Relaxed structures from a DFT study of the gas-phase reaction HCl + Si(OH)3(Si(OH)3) → SiH(OH)3 + SiCl(OH)3; second reactant: a molecular model of an oxygen vacancy, surface modeled: silica

They can include metastable forms and fragments. Learned potentials proposed many of the starting structures.

A free molecule (1 Cl, 3 H, 3 O and 1 Si atoms, singlet), relaxed in ωB97X-D3(BJ):
8
pbc="F F F"
O 1.171 -0.049 1.112
H 1.344 0.74 1.633
Si 0.005 0.02 -0.015
O -0.011 -1.359 -0.872
H 0.755 -1.563 -1.417
O -1.436 0.236 0.701
H -2.205 0.377 0.14
Cl 0.377 1.599 -1.28

The products' complex (1 Cl, 7 H, 6 O and 2 Si atoms, singlet), relaxed in ωB97X-D3(BJ):
16
pbc="F F F"
Cl 0.708 -2.984 0.659
H -1.726 1.192 2.302
O 0.07 1.918 0.539
H 0.765 1.239 0.493
Si -1.455 1.5 0.885
O -2.455 2.734 0.505
H -2.263 3.233 -0.295
O -1.778 0.132 -0.012
H -2.616 -0.311 0.16
Si 1.387 -1.493 -0.583
O 1.89 -0.241 0.355
H 2.604 -0.412 0.977
O 2.669 -2.042 -1.415
H 2.578 -2.87 -1.896
O 0.21 -0.984 -1.551
H -0.588 -0.612 -1.124
